Relaxed structures: AlAs0.5625P0.4375/Al0.0625Ga0.9375As0.5P0.5 on GaAs(001)

Each layer is strained to the substrate's lattice, and an alloy is one quasirandom cell.

A superlattice of the two layers (Al26As25Ga22P23), relaxed in r2SCAN:
96
Lattice="7.9917 0 0 0 7.9917 0 0 0 32.8314" pbc="T T T"
Al 0.011 4.008 0.628
Al 3.984 4.036 0.646
Al 4.033 7.951 0.666
Al 7.954 7.978 0.65
As 5.996 4.009 2.027
As 1.997 7.976 2.043
P 5.995 7.975 2.022
As 1.996 4.01 2.066
Al 1.999 1.991 3.446
Al 5.991 1.954 3.372
Al 5.964 6.035 3.418
Al 2.031 6 3.491
As 4.022 1.99 4.824
As 7.964 1.989 4.826
P 4.024 6.002 4.81
As 7.967 6.001 4.838
Al 4.048 4.046 6.185
Al 7.938 3.995 6.239
Al 4.043 7.941 6.196
Al 7.943 0 6.251
As 2.014 4.01 7.582
P 5.976 4.01 7.588
As 2.014 7.977 7.582
P 5.976 7.977 7.589
Al 5.945 1.997 8.891
Al 5.989 5.995 8.934
Al 2.048 1.991 8.973
Al 2.001 6 9.016
P 4.023 1.988 10.296
As 7.966 1.989 10.299
P 4.021 6.002 10.297
P 7.965 6.003 10.295
Al 4.015 3.997 11.596
Al 7.974 4.047 11.646
Al 4.047 7.99 11.637
Al 7.939 7.941 11.685
As 2.017 4.012 13.007
As 2.014 7.976 13.024
P 5.975 7.975 13.048
As 5.975 4.01 13.054
Al 1.998 2.006 14.406
Al 5.993 1.954 14.397
Al 5.93 6.036 14.445
Al 2.063 5.986 14.454
As 0.001 1.996 15.814
As 3.994 1.997 15.813
As 0.003 5.998 15.786
P 3.995 5.996 15.837
Ga 4.001 4.03 17.209
Ga 7.987 4.015 17.218
Al 0.045 7.978 17.207
Ga 3.953 7.957 17.196
P 1.997 4.01 18.528
P 5.995 4.011 18.543
P 1.998 7.977 18.551
As 5.996 7.978 18.563
Ga 1.968 2.005 19.84
Ga 6.028 2.053 19.891
Ga 5.994 5.939 19.934
Ga 1.997 5.986 19.883
P 0.018 2.016 21.21
As 3.982 2.016 21.245
P 0.015 5.977 21.223
P 3.98 5.974 21.228
Ga 0.005 0 22.513
Ga 0.051 3.997 22.561
Ga 3.943 4.051 22.617
Ga 3.993 7.935 22.568
P 1.981 4.013 23.951
As 6.009 4.011 23.951
As 1.982 7.979 23.955
As 6.011 7.977 23.953
Ga 5.997 2.003 25.342
Ga 1.994 2.055 25.293
Ga 1.945 5.94 25.338
Ga 6.049 5.989 25.388
As 0.018 2.014 26.733
As 3.978 2.016 26.728
P 0.019 5.976 26.729
As 3.98 5.977 26.728
Ga 3.938 -0.001 28.115
Ga 0.006 4.048 28.12
Al 0.055 7.939 28.064
Ga 3.991 3.998 28.17
As 6.01 7.978 29.43
P 1.981 4.009 29.474
P 6.011 4.01 29.457
P 1.978 7.977 29.456
Ga 1.939 1.992 30.768
Ga 6.053 2.039 30.785
Ga 1.996 5.999 30.809
Ga 5.994 5.954 30.826
As 3.994 1.996 32.127
P 0 5.995 32.146
P 3.994 5.995 32.14
P 0.002 1.996 32.161
